Relaxed structures from a DFT study of MoBr4 adsorbed on Si-terminated tetragonal MoSi2(112)

They can include metastable forms and reference structures, such as a clean host or a free molecule. Learned potentials proposed many of the starting structures, and made any amorphous part.

A slab (Br4Mo25Si60, net moment 1.1 μB), relaxed in rev-vdW-DF2 with the first 48 atoms held:
89
Lattice="12.8556 0 0 -3.222 9.6417 0 0 0 25" pbc="T T F"
Si 3.178 3.18 6
Si 9.606 3.18 6
Si -0.039 6.394 6
Si 6.389 6.394 6
Si 3.172 9.608 6
Si 9.6 9.608 6
Si 5.609 2.397 6.673
Si 12.036 2.397 6.673
Si 2.392 5.611 6.673
Si 8.82 5.611 6.673
Si -0.825 8.825 6.673
Si 5.603 8.825 6.673
Mo 1.581 1.583 7.321
Mo 8.009 1.583 7.321
Mo 4.793 4.797 7.321
Mo 11.22 4.797 7.321
Mo 1.576 8.011 7.321
Mo 8.004 8.011 7.321
Si 3.982 0.769 7.968
Si 10.41 0.769 7.968
Si 0.765 3.983 7.968
Si 7.193 3.983 7.968
Si 3.977 7.197 7.968
Si 10.404 7.197 7.968
Si 3.196 3.199 8.641
Si 9.624 3.199 8.641
Si -0.02 6.413 8.641
Si 6.407 6.413 8.641
Si 3.191 9.627 8.641
Si 9.619 9.627 8.641
Mo 5.597 2.385 9.289
Mo 12.024 2.385 9.289
Mo 2.38 5.599 9.289
Mo 8.808 5.599 9.289
Mo -0.836 8.813 9.289
Mo 5.591 8.813 9.289
Si 1.57 1.571 9.937
Si 7.997 1.571 9.937
Si 4.781 4.785 9.937
Si 11.209 4.785 9.937
Si 1.564 7.999 9.937
Si 7.992 7.999 9.937
Si 4 0.787 10.609
Si 10.428 0.787 10.609
Si 0.784 4.001 10.609
Si 7.212 4.001 10.609
Si 3.995 7.215 10.609
Si 10.423 7.215 10.609
Mo 3.195 3.187 11.249
Mo 9.617 3.188 11.251
Mo -0.01 6.405 11.288
Mo 6.4 6.399 11.262
Mo 3.182 9.616 11.265
Mo 9.608 9.633 11.263
Si 5.618 2.41 11.846
Si 12.032 2.405 11.831
Si -0.815 8.836 11.836
Si 5.607 8.829 11.848
Si 2.405 5.6 11.88
Si 8.799 5.628 11.85
Si 1.595 1.592 12.702
Si 8.008 1.559 12.731
Si 11.218 4.756 12.672
Si 1.593 8.013 12.716
Si 8.005 7.977 12.746
Si 4.797 4.787 12.753
Mo -2.408 7.257 13.118
Mo 4.013 0.8 13.17
Mo 10.455 0.799 13.186
Mo 0.802 3.995 13.163
Mo 7.248 4.016 13.197
Mo 4.008 7.22 13.169
Si 9.648 3.088 13.835
Si 3.214 3.178 13.846
Si -0.127 6.348 13.881
Si 6.421 6.338 13.885
Si 3.206 9.574 13.871
Si 9.631 9.554 13.852
Si 5.738 2.357 14.313
Si 5.795 8.715 14.306
Si -0.732 8.817 14.335
Si -0.48 2.224 14.36
Si 9.342 5.386 14.369
Si 2.486 5.58 14.431
Mo 0.473 5.281 16.002
Br 10.681 5.279 16.559
Br 0.101 2.661 16.67
Br 0.377 7.702 16.765
Br 2.829 4.996 16.982

A slab (Br4Mo25Si60, net moment 1 μB), relaxed in rev-vdW-DF2 with the first 48 atoms held:
89
Lattice="12.8556 0 0 -3.222 9.6417 0 0 0 25" pbc="T T F"
Si 3.178 3.18 6
Si 9.606 3.18 6
Si -0.039 6.394 6
Si 6.389 6.394 6
Si 3.172 9.608 6
Si 9.6 9.608 6
Si 5.609 2.397 6.673
Si 12.036 2.397 6.673
Si 2.392 5.611 6.673
Si 8.82 5.611 6.673
Si -0.825 8.825 6.673
Si 5.603 8.825 6.673
Mo 1.581 1.583 7.321
Mo 8.009 1.583 7.321
Mo 4.793 4.797 7.321
Mo 11.22 4.797 7.321
Mo 1.576 8.011 7.321
Mo 8.004 8.011 7.321
Si 3.982 0.769 7.968
Si 10.41 0.769 7.968
Si 0.765 3.983 7.968
Si 7.193 3.983 7.968
Si 3.977 7.197 7.968
Si 10.404 7.197 7.968
Si 3.196 3.199 8.641
Si 9.624 3.199 8.641
Si -0.02 6.413 8.641
Si 6.407 6.413 8.641
Si 3.191 9.627 8.641
Si 9.619 9.627 8.641
Mo 5.597 2.385 9.289
Mo 12.024 2.385 9.289
Mo 2.38 5.599 9.289
Mo 8.808 5.599 9.289
Mo -0.836 8.813 9.289
Mo 5.591 8.813 9.289
Si 1.57 1.571 9.937
Si 7.997 1.571 9.937
Si 4.781 4.785 9.937
Si 11.209 4.785 9.937
Si 1.564 7.999 9.937
Si 7.992 7.999 9.937
Si 4 0.787 10.609
Si 10.428 0.787 10.609
Si 0.784 4.001 10.609
Si 7.212 4.001 10.609
Si 3.995 7.215 10.609
Si 10.423 7.215 10.609
Mo 3.177 3.19 11.249
Mo -0.033 6.403 11.25
Mo 9.615 3.193 11.272
Mo 6.413 6.404 11.258
Mo 3.186 9.637 11.292
Mo 9.612 9.625 11.27
Si -0.801 2.398 11.85
Si 2.414 5.59 11.846
Si 8.822 5.61 11.848
Si -0.817 8.825 11.834
Si 5.61 8.834 11.838
Si 5.595 2.413 11.882
Si 1.586 1.609 12.733
Si 8.007 1.597 12.706
Si 11.203 4.807 12.706
Si 1.535 8.002 12.681
Si 7.992 8.007 12.705
Si 4.767 4.794 12.769
Mo 4.039 7.232 13.115
Mo 3.999 0.797 13.153
Mo 10.433 0.808 13.174
Mo 0.805 4.033 13.197
Mo 7.219 4.018 13.172
Mo 10.432 7.242 13.187
Si -0.122 6.443 13.838
Si 12.748 0.008 13.859
Si 3.167 3.231 13.864
Si 9.548 3.208 13.876
Si 6.369 6.398 13.868
Si 3.134 9.505 13.881
Si 11.919 2.64 14.31
Si 8.773 5.746 14.31
Si 5.651 8.838 14.335
Si 5.55 2.501 14.428
Si 2.187 6.093 14.362
Si -1.011 9.193 14.361
Mo 5.297 0.475 15.996
Br 2.066 7.479 16.55
Br 2.667 0.107 16.667
Br 7.705 0.391 16.77
Br 5.01 2.838 16.971

A slab (Br4Mo25Si60, net moment 0.8 μB), relaxed in rev-vdW-DF2 with the first 48 atoms held:
89
Lattice="12.8556 0 0 -3.222 9.6417 0 0 0 25" pbc="T T F"
Si 3.178 3.18 6
Si 9.606 3.18 6
Si -0.039 6.394 6
Si 6.389 6.394 6
Si 3.172 9.608 6
Si 9.6 9.608 6
Si 5.609 2.397 6.673
Si 12.036 2.397 6.673
Si 2.392 5.611 6.673
Si 8.82 5.611 6.673
Si -0.825 8.825 6.673
Si 5.603 8.825 6.673
Mo 1.581 1.583 7.321
Mo 8.009 1.583 7.321
Mo 4.793 4.797 7.321
Mo 11.22 4.797 7.321
Mo 1.576 8.011 7.321
Mo 8.004 8.011 7.321
Si 3.982 0.769 7.968
Si 10.41 0.769 7.968
Si 0.765 3.983 7.968
Si 7.193 3.983 7.968
Si 3.977 7.197 7.968
Si 10.404 7.197 7.968
Si 3.196 3.199 8.641
Si 9.624 3.199 8.641
Si -0.02 6.413 8.641
Si 6.407 6.413 8.641
Si 3.191 9.627 8.641
Si 9.619 9.627 8.641
Mo 5.597 2.385 9.289
Mo 12.024 2.385 9.289
Mo 2.38 5.599 9.289
Mo 8.808 5.599 9.289
Mo -0.836 8.813 9.289
Mo 5.591 8.813 9.289
Si 1.57 1.571 9.937
Si 7.997 1.571 9.937
Si 4.781 4.785 9.937
Si 11.209 4.785 9.937
Si 1.564 7.999 9.937
Si 7.992 7.999 9.937
Si 4 0.787 10.609
Si 10.428 0.787 10.609
Si 0.784 4.001 10.609
Si 7.212 4.001 10.609
Si 3.995 7.215 10.609
Si 10.423 7.215 10.609
Mo 6.394 6.402 11.249
Mo 3.188 3.196 11.265
Mo 9.612 3.201 11.279
Mo -0.03 6.394 11.258
Mo 3.182 9.618 11.256
Mo 9.621 9.631 11.294
Si 5.631 2.402 11.845
Si 2.39 5.6 11.843
Si 8.835 5.601 11.846
Si 5.594 8.819 11.844
Si 12.038 2.403 11.858
Si -0.827 8.826 11.866
Si 1.603 1.607 12.675
Si 7.99 1.599 12.739
Si 4.766 4.793 12.71
Si 11.204 4.826 12.742
Si 1.56 8.007 12.699
Si 7.958 8.001 12.697
Mo 4.037 0.809 13.129
Mo 10.431 0.796 13.132
Mo 0.786 4.008 13.189
Mo 7.233 4.037 13.201
Mo -2.409 7.238 13.164
Mo 3.999 7.237 13.18
Si 6.301 6.425 13.822
Si 6.337 0.003 13.862
Si 3.115 3.173 13.891
Si 9.575 3.216 13.89
Si -0.084 6.409 13.896
Si 9.488 9.592 13.874
Si 5.488 2.62 14.302
Si 2.312 5.767 14.302
Si 5.484 9.084 14.319
Si 11.896 2.551 14.414
Si 8.612 6.047 14.389
Si -0.686 8.857 14.352
Mo -2.425 8.919 16.052
Br 8.44 7.189 16.595
Br 11.986 1.362 16.658
Br -0.979 6.982 16.849
Br 2.449 0.921 16.971

A slab (Br4Mo25Si60, net moment 0.8 μB), relaxed in rev-vdW-DF2 with the first 48 atoms held:
89
Lattice="12.8556 0 0 -3.222 9.6417 0 0 0 25" pbc="T T F"
Si 3.178 3.18 6
Si 9.606 3.18 6
Si -0.039 6.394 6
Si 6.389 6.394 6
Si 3.172 9.608 6
Si 9.6 9.608 6
Si 5.609 2.397 6.673
Si 12.036 2.397 6.673
Si 2.392 5.611 6.673
Si 8.82 5.611 6.673
Si -0.825 8.825 6.673
Si 5.603 8.825 6.673
Mo 1.581 1.583 7.321
Mo 8.009 1.583 7.321
Mo 4.793 4.797 7.321
Mo 11.22 4.797 7.321
Mo 1.576 8.011 7.321
Mo 8.004 8.011 7.321
Si 3.982 0.769 7.968
Si 10.41 0.769 7.968
Si 0.765 3.983 7.968
Si 7.193 3.983 7.968
Si 3.977 7.197 7.968
Si 10.404 7.197 7.968
Si 3.196 3.199 8.641
Si 9.624 3.199 8.641
Si -0.02 6.413 8.641
Si 6.407 6.413 8.641
Si 3.191 9.627 8.641
Si 9.619 9.627 8.641
Mo 5.597 2.385 9.289
Mo 12.024 2.385 9.289
Mo 2.38 5.599 9.289
Mo 8.808 5.599 9.289
Mo -0.836 8.813 9.289
Mo 5.591 8.813 9.289
Si 1.57 1.571 9.937
Si 7.997 1.571 9.937
Si 4.781 4.785 9.937
Si 11.209 4.785 9.937
Si 1.564 7.999 9.937
Si 7.992 7.999 9.937
Si 4 0.787 10.609
Si 10.428 0.787 10.609
Si 0.784 4.001 10.609
Si 7.212 4.001 10.609
Si 3.995 7.215 10.609
Si 10.423 7.215 10.609
Mo 6.394 6.402 11.249
Mo 3.188 3.196 11.265
Mo 9.612 3.201 11.279
Mo -0.031 6.394 11.258
Mo 3.183 9.618 11.257
Mo 9.621 9.631 11.294
Si 5.631 2.402 11.844
Si 2.39 5.6 11.843
Si 8.835 5.601 11.846
Si 5.594 8.819 11.844
Si 12.037 2.403 11.858
Si -0.827 8.826 11.866
Si 1.602 1.607 12.675
Si 7.99 1.599 12.739
Si 4.767 4.794 12.71
Si 11.204 4.826 12.744
Si 1.561 8.006 12.7
Si 7.959 8.001 12.696
Mo 4.037 0.809 13.129
Mo 10.43 0.796 13.132
Mo 0.786 4.008 13.189
Mo 7.233 4.037 13.2
Mo -2.41 7.237 13.165
Mo 4 7.237 13.18
Si 6.303 6.425 13.822
Si 6.337 0.003 13.862
Si 3.116 3.173 13.891
Si 9.575 3.216 13.89
Si -0.085 6.409 13.897
Si 9.487 9.592 13.873
Si 5.49 2.617 14.3
Si 2.311 5.768 14.302
Si 5.484 9.084 14.319
Si 11.895 2.553 14.414
Si 8.615 6.041 14.388
Si -0.687 8.859 14.352
Mo -2.427 8.918 16.052
Br 8.437 7.185 16.593
Br 11.986 1.357 16.66
Br -0.978 6.983 16.85
Br 2.444 0.921 16.973

A slab (Br4Mo25Si60, net moment 0.8 μB), relaxed in rev-vdW-DF2 with the first 48 atoms held:
89
Lattice="12.8556 0 0 -3.222 9.6417 0 0 0 25" pbc="T T F"
Si 3.178 3.18 6
Si 9.606 3.18 6
Si -0.039 6.394 6
Si 6.389 6.394 6
Si 3.172 9.608 6
Si 9.6 9.608 6
Si 5.609 2.397 6.673
Si 12.036 2.397 6.673
Si 2.392 5.611 6.673
Si 8.82 5.611 6.673
Si -0.825 8.825 6.673
Si 5.603 8.825 6.673
Mo 1.581 1.583 7.321
Mo 8.009 1.583 7.321
Mo 4.793 4.797 7.321
Mo 11.22 4.797 7.321
Mo 1.576 8.011 7.321
Mo 8.004 8.011 7.321
Si 3.982 0.769 7.968
Si 10.41 0.769 7.968
Si 0.765 3.983 7.968
Si 7.193 3.983 7.968
Si 3.977 7.197 7.968
Si 10.404 7.197 7.968
Si 3.196 3.199 8.641
Si 9.624 3.199 8.641
Si -0.02 6.413 8.641
Si 6.407 6.413 8.641
Si 3.191 9.627 8.641
Si 9.619 9.627 8.641
Mo 5.597 2.385 9.289
Mo 12.024 2.385 9.289
Mo 2.38 5.599 9.289
Mo 8.808 5.599 9.289
Mo -0.836 8.813 9.289
Mo 5.591 8.813 9.289
Si 1.57 1.571 9.937
Si 7.997 1.571 9.937
Si 4.781 4.785 9.937
Si 11.209 4.785 9.937
Si 1.564 7.999 9.937
Si 7.992 7.999 9.937
Si 4 0.787 10.609
Si 10.428 0.787 10.609
Si 0.784 4.001 10.609
Si 7.212 4.001 10.609
Si 3.995 7.215 10.609
Si 10.423 7.215 10.609
Mo 9.608 9.614 11.249
Mo 3.202 3.201 11.296
Mo 9.614 3.182 11.269
Mo -0.035 6.4 11.257
Mo 6.405 6.404 11.263
Mo 3.19 9.624 11.266
Si 12.023 2.411 11.847
Si 8.816 5.61 11.848
Si -0.838 8.819 11.842
Si 5.614 8.846 11.843
Si 5.615 2.397 11.855
Si 2.394 5.609 11.863
Si 1.574 1.54 12.688
Si 8.02 1.573 12.742
Si 4.817 4.826 12.675
Si 11.243 4.764 12.745
Si 1.583 7.996 12.683
Si 8.001 7.977 12.722
Mo 4.018 0.782 13.14
Mo 4.011 7.258 13.133
Mo 10.464 0.805 13.197
Mo 0.813 4.022 13.162
Mo 7.209 4.004 13.185
Mo -2.405 7.224 13.18
Si 9.63 9.515 13.822
Si 3.163 3.063 13.877
Si 9.639 3.122 13.885
Si -0.009 6.331 13.884
Si 6.393 6.333 13.893
Si 3.196 9.582 13.873
Si 9.045 5.474 14.308
Si -0.55 8.69 14.309
Si 5.799 8.717 14.297
Si -0.36 2.176 14.392
Si 5.737 2.289 14.409
Si 2.461 5.726 14.352
Mo 2.504 4.005 16.061
Br 0.765 2.016 16.602
Br 4.573 2.332 16.671
Br 0.581 5.461 16.862
Br 4.159 5.655 16.964
